Relaxed structures: GaN/Al0.3125Ga0.6875N on AlN(0001)

Each layer is strained to the substrate's lattice, and an alloy is one quasirandom cell.

A superlattice of the two layers (Al9Ga39N48), relaxed in r2SCAN:
96
Lattice="6.204 0 0 -3.102 5.3728 0 0 0 31.2331" pbc="T T T"
N 4.656 0.894 0.591
N 0 3.582 0.644
N 3.102 3.585 0.65
N 1.548 0.894 0.651
Ga -0.008 1.788 1.316
Ga 3.11 1.787 1.31
Ga -1.55 4.477 1.328
Ga 1.55 4.486 1.316
N -0.003 1.79 3.263
N 3.105 1.79 3.259
N -1.55 4.477 3.271
N 1.55 4.48 3.263
Ga 1.551 0.897 3.943
Ga 4.652 0.896 3.949
Ga 0.001 3.581 3.946
Ga 3.101 3.581 3.943
N 1.551 0.896 5.889
N 4.652 0.896 5.893
N 0 3.582 5.892
N 3.101 3.581 5.89
Ga 0 1.791 6.572
Ga 3.101 1.791 6.572
Ga -1.552 4.478 6.569
Ga 1.551 4.477 6.572
N 0 1.791 8.518
N 3.101 1.791 8.518
N -1.552 4.478 8.516
N 1.551 4.478 8.518
Ga 1.551 0.895 9.199
Ga 4.652 0.896 9.199
Ga -0.001 3.582 9.196
Ga 3.102 3.582 9.199
N 1.551 0.895 11.145
N 4.652 0.896 11.145
N -0.001 3.582 11.141
N 3.102 3.582 11.145
Ga 0 1.792 11.823
Ga 3.101 1.791 11.827
Ga -1.551 4.476 11.825
Ga 1.549 4.476 11.823
N 0 1.794 13.767
N 3.101 1.792 13.775
N -1.55 4.476 13.771
N 1.548 4.475 13.767
Ga 4.655 0.894 14.447
Ga 1.547 0.895 14.45
Ga 0 3.581 14.46
Ga 3.1 3.585 14.453
N 1.516 0.878 16.4
N 4.687 0.875 16.392
N 0.002 3.581 16.422
N 3.099 3.62 16.404
Al -0.004 1.79 17.02
Ga 3.105 1.787 17.035
Al -1.55 4.477 17.013
Al 1.549 4.481 17.024
N -0.036 1.77 18.905
N -1.549 4.479 18.891
N 1.548 4.519 18.914
N 3.135 1.769 18.975
Ga 1.54 0.894 19.598
Al 4.663 0.893 19.589
Ga 0 3.578 19.584
Ga 3.101 3.59 19.588
N 1.517 0.913 21.544
N 4.692 0.913 21.484
N 0.001 3.542 21.533
N 3.104 3.584 21.524
Al -0.005 1.788 22.173
Ga 3.111 1.785 22.181
Ga -1.545 4.476 22.196
Ga 1.549 4.484 22.183
N -0.002 1.793 24.063
N 3.105 1.789 24.129
N -1.547 4.475 24.135
N 1.548 4.478 24.124
Ga 1.541 0.901 24.792
Ga 4.664 0.898 24.795
Ga 0.003 3.571 24.804
Ga 3.1 3.583 24.803
N 1.515 0.881 26.745
N 4.691 0.877 26.74
N 0.003 3.577 26.767
N 3.1 3.619 26.752
Al -0.002 1.791 27.375
Ga 3.105 1.788 27.38
Al -1.549 4.477 27.356
Al 1.55 4.48 27.369
N -1.55 4.479 29.236
N -0.035 1.772 29.261
N 3.135 1.772 29.321
N 1.55 4.518 29.258
Ga 1.543 0.892 29.943
Al 4.66 0.891 29.934
Ga 0 3.583 29.931
Ga 3.101 3.591 29.94

A superlattice of the two layers (Al7Ga41N48), relaxed in r2SCAN:
96
Lattice="6.204 0 0 -3.102 5.3728 0 0 0 31.2331" pbc="T T T"
N -0.003 1.79 0.587
N 3.105 1.79 0.643
N 1.551 4.481 0.647
N -1.55 4.477 0.654
Ga 1.544 0.902 1.309
Ga 4.66 0.901 1.316
Ga 0.001 3.573 1.312
Ga 3.101 3.581 1.32
N 1.548 0.898 3.254
N 4.656 0.897 3.258
N 0.001 3.578 3.255
N 3.101 3.581 3.261
Ga 0.001 1.791 3.942
Ga 3.102 1.79 3.935
Ga -1.55 4.478 3.931
Ga 1.55 4.477 3.935
N 0 1.791 5.883
N 3.102 1.79 5.878
N -1.55 4.477 5.876
N 1.55 4.477 5.878
Ga 1.552 0.894 6.559
Ga 4.652 0.895 6.559
Ga 0 3.583 6.559
Ga 3.103 3.582 6.556
N 1.551 0.894 8.502
N 4.653 0.895 8.502
N 0 3.582 8.502
N 3.103 3.582 8.5
Ga 0 1.79 9.179
Ga 3.102 1.791 9.179
Ga -1.551 4.476 9.182
Ga 1.551 4.476 9.179
N 0.001 1.791 11.122
N 3.102 1.791 11.122
N -1.551 4.476 11.127
N 1.552 4.476 11.122
Ga 1.551 0.896 11.803
Ga 4.653 0.894 11.798
Ga 0.001 3.581 11.804
Ga 3.101 3.58 11.806
N 1.552 0.897 13.747
N 4.653 0.895 13.738
N 0.003 3.58 13.748
N 3.1 3.58 13.752
Ga -0.003 1.788 14.426
Ga 3.105 1.787 14.429
Ga -1.55 4.477 14.42
Ga 1.55 4.481 14.43
N -0.035 1.77 16.371
N 3.136 1.768 16.38
N -1.549 4.478 16.358
N 1.549 4.518 16.38
Ga 1.549 0.898 17.035
Al 4.656 0.897 17.027
Ga 0.001 3.577 17.033
Ga 3.101 3.58 17.025
N 4.687 0.916 18.919
N 1.518 0.915 18.98
N 0 3.543 18.976
N 3.103 3.581 18.96
Al -0.007 1.788 19.606
Ga 3.109 1.786 19.622
Ga -1.548 4.477 19.63
Ga 1.549 4.485 19.617
N -0.003 1.792 21.493
N 3.104 1.79 21.565
N -1.549 4.476 21.567
N 1.548 4.478 21.555
Ga 1.539 0.901 22.223
Ga 4.663 0.898 22.225
Ga 0.002 3.572 22.232
Ga 3.099 3.584 22.236
N 1.513 0.88 24.17
N 4.69 0.877 24.165
N 0.002 3.578 24.192
N 3.099 3.62 24.181
Al -0.003 1.791 24.795
Ga 3.104 1.787 24.802
Al -1.549 4.478 24.781
Al 1.548 4.481 24.794
N -0.035 1.772 26.674
N 3.135 1.769 26.739
N -1.548 4.481 26.657
N 1.547 4.52 26.679
Ga 3.101 3.591 27.348
Ga 1.54 0.895 27.362
Al 4.662 0.894 27.352
Ga 0 3.58 27.351
N 4.692 0.915 29.243
N 1.516 0.915 29.303
N 0.001 3.544 29.296
N 3.103 3.586 29.28
Al -0.006 1.789 29.932
Ga 3.111 1.787 29.935
Ga 1.55 4.487 29.941
Ga -1.548 4.478 29.952
